Relaxed structures from a DFT study of these cases:
- (cyclopentadienyl)tris(dimethylamido)hafnium adsorbed on a full inhibitor layer of 3-hexyne (bound by hexyne → C6H9* + ½ H2; 3.4 per nm²), less one molecule per cell, on bare W(110)
- the reaction HfCp(NMe2)3 → Hf(C5H5)(NMe2)2* + NMe2* (HfCp(NMe2)3 = (cyclopentadienyl)tris(dimethylamido)hafnium) at a full inhibitor layer of 3-hexyne (bound by hexyne → C6H9* + ½ H2; 3.4 per nm²) on bare W(110)
- the reaction HfCp(NMe2)3 → C11H22HfN3* + H* (by C-H scission; HfCp(NMe2)3 = (cyclopentadienyl)tris(dimethylamido)hafnium) at a full inhibitor layer of 3-hexyne (bound by hexyne → C6H9* + ½ H2; 3.4 per nm²), less one molecule per cell, on bare W(110)
- (cyclopentadienyl)tris(dimethylamido)hafnium adsorbed on a full inhibitor layer of 3-hexyne (bound by hexyne → C6H9* + ½ H2; 3.4 per nm²) on bare W(110)
- the reaction HfCp(NMe2)3 → C11H22HfN3* + H* (by C-H scission; HfCp(NMe2)3 = (cyclopentadienyl)tris(dimethylamido)hafnium) at a full inhibitor layer of 3-hexyne (bound by hexyne → C6H9* + ½ H2; 3.4 per nm²) on bare W(110)

They can include metastable forms and reference structures, such as a clean host or a free molecule. Learned potentials proposed many of the starting structures, and made any amorphous part.

A slab (C35H59HfN3W84), relaxed in r2SCAN+rVV10 with the first 42 atoms held:
182
Lattice="12.9382 0 0 -5.9863 11.47 0 0 0 30" pbc="T T F"
W 3.862 0.273 6
W 11.586 0.819 6
W 6.373 1.365 6
W 1.159 1.912 6
W 8.883 2.458 6
W 3.669 3.004 6
W -1.545 3.55 6
W 6.179 4.096 6
W 0.965 4.643 6
W 8.69 5.189 6
W 3.476 5.735 6
W -1.738 6.281 6
W 5.986 6.827 6
W 0.772 7.374 6
W 8.497 7.92 6
W 3.283 8.466 6
W -1.931 9.012 6
W 5.793 9.558 6
W 0.579 10.104 6
W -4.635 10.651 6
W 3.09 11.197 6
W 0 0 8.235
W 7.724 0.546 8.235
W 2.51 1.092 8.235
W 10.235 1.639 8.235
W 5.021 2.185 8.235
W -0.193 2.731 8.235
W 7.531 3.277 8.235
W 2.317 3.823 8.235
W 10.042 4.37 8.235
W 4.828 4.916 8.235
W -0.386 5.462 8.235
W 7.338 6.008 8.235
W 2.124 6.554 8.235
W -3.09 7.101 8.235
W 4.635 7.647 8.235
W -0.579 8.193 8.235
W 7.145 8.739 8.235
W 1.931 9.285 8.235
W -3.283 9.832 8.235
W 4.441 10.378 8.235
W -0.772 10.924 8.235
W 6.373 1.37 10.443
W 3.672 3.018 10.442
W -4.637 10.635 10.447
W 3.859 0.275 10.468
W 11.563 0.804 10.483
W 1.161 1.908 10.477
W 8.88 2.446 10.458
W -1.54 3.566 10.472
W 6.174 4.081 10.481
W 0.973 4.656 10.493
W 8.702 5.199 10.495
W 3.477 5.734 10.461
W -1.736 6.305 10.475
W 5.987 6.823 10.489
W 0.784 7.365 10.472
W 8.514 7.912 10.46
W 3.301 8.47 10.512
W -1.956 8.995 10.478
W 5.81 9.566 10.459
W 0.563 10.1 10.473
W 3.073 11.191 10.472
W 7.71 0.516 12.627
W 2.514 1.065 12.61
W 10.208 1.688 12.637
W 10.008 4.362 12.615
W 7.101 8.745 12.638
W -3.252 9.816 12.65
W -0.766 10.917 12.622
W 0.048 0.049 12.692
W 4.994 2.136 12.676
W -0.206 2.739 12.656
W 7.53 3.278 12.675
W 2.325 3.801 12.652
W 4.832 4.925 12.67
W -0.439 5.456 12.68
W 7.315 5.966 12.668
W 2.18 6.578 12.746
W 4.647 7.665 12.699
W -0.555 8.198 12.699
W 1.902 9.278 12.759
W 4.467 10.383 12.76
W -3.129 7.075 12.94
H 7.929 7.364 13.768
C 5.759 3.466 14.147
C 1.312 5.199 14.134
C 9.389 0.466 14.212
C 0.584 3.982 14.206
C 6.25 10.18 14.151
C 2.823 10.638 14.165
C 6.553 4.651 14.281
C 5.529 8.952 14.282
C -1.589 9.42 14.482
C -2.995 8.813 14.648
C -1.385 7.082 14.741
C -0.648 8.33 14.821
C 5.116 2.383 14.889
H -1.344 10.396 14.921
C 6.762 11.291 14.927
C 1.892 6.228 14.967
C -2.845 7.302 14.979
C 2.188 9.698 15.036
H -0.929 6.162 15.098
H -3.777 9.321 15.213
H 11.953 0.439 15.322
H 0.011 2.257 15.317
H 3.276 3.426 15.255
H 0.277 8.479 15.336
H 2.795 8.853 15.345
H 5.809 1.693 15.369
H 10.584 1.817 15.369
H 8.276 2.729 15.392
H 1.16 6.919 15.37
H -4.059 11.217 15.389
C 9.727 1.149 15.534
C 0.226 3.31 15.528
H 3.852 5.507 15.529
H 3.201 1.719 15.648
H -1.825 4.007 15.613
C 3.848 2.6 15.681
H 8.093 4.882 15.719
C 7.019 5.093 15.669
H 6.953 6.179 15.728
H 4.913 7.421 15.667
C 5.49 8.348 15.684
H 0.664 11.057 15.718
H 6.525 8.05 15.891
C -5.021 11.205 15.902
C 2.947 5.902 15.994
C 8.613 1.996 16.129
C 1.331 10.295 16.13
H 1.118 3.304 16.166
H 10.062 0.392 16.251
C -0.954 3.919 16.273
H -2.24 11.287 16.308
H 7.753 1.4 16.428
H -5.056 10.311 16.54
H 0.952 0.603 16.566
H 3.213 6.8 16.558
H 4.038 2.832 16.739
H -0.736 4.911 16.667
H 2.6 5.16 16.726
H 0.717 9.586 16.685
H 4.012 9.604 16.691
H 6.35 3.375 16.819
C 5.027 9.238 16.834
C 6.306 4.462 16.86
H 5.256 4.752 16.898
H 1.967 10.787 16.876
H 8.975 2.54 17.006
H 5.682 10.1 16.956
H -1.235 3.284 17.117
Hf -2.433 8.048 17.095
H 5.127 0.266 17.32
C -1.833 11.22 17.314
H 0.497 7.567 17.403
H 8.431 6.129 17.587
H 6.769 4.774 17.795
H 5.047 8.667 17.766
N -1.726 9.855 17.759
H 0.654 5.891 17.938
H 6.974 7.066 17.922
H 3.485 0.335 17.967
N -1.288 6.723 18.148
C 0.155 6.848 18.152
C 8.012 6.899 18.241
N -4.137 8.105 18.171
H 7.251 9.368 18.847
H -4.05 10.036 18.977
H -1.245 4.831 19.085
H 0.527 7.194 19.13
C -4.638 9.124 19.068
C -1.158 9.846 19.101
H -0.13 10.243 19.101
H -2.795 5.677 19.179
C -1.715 5.819 19.194
H 7.978 6.494 19.265
H -1.135 8.839 19.52
H -1.748 10.478 19.783
H 8.339 8.786 20.115
H -1.437 6.197 20.191
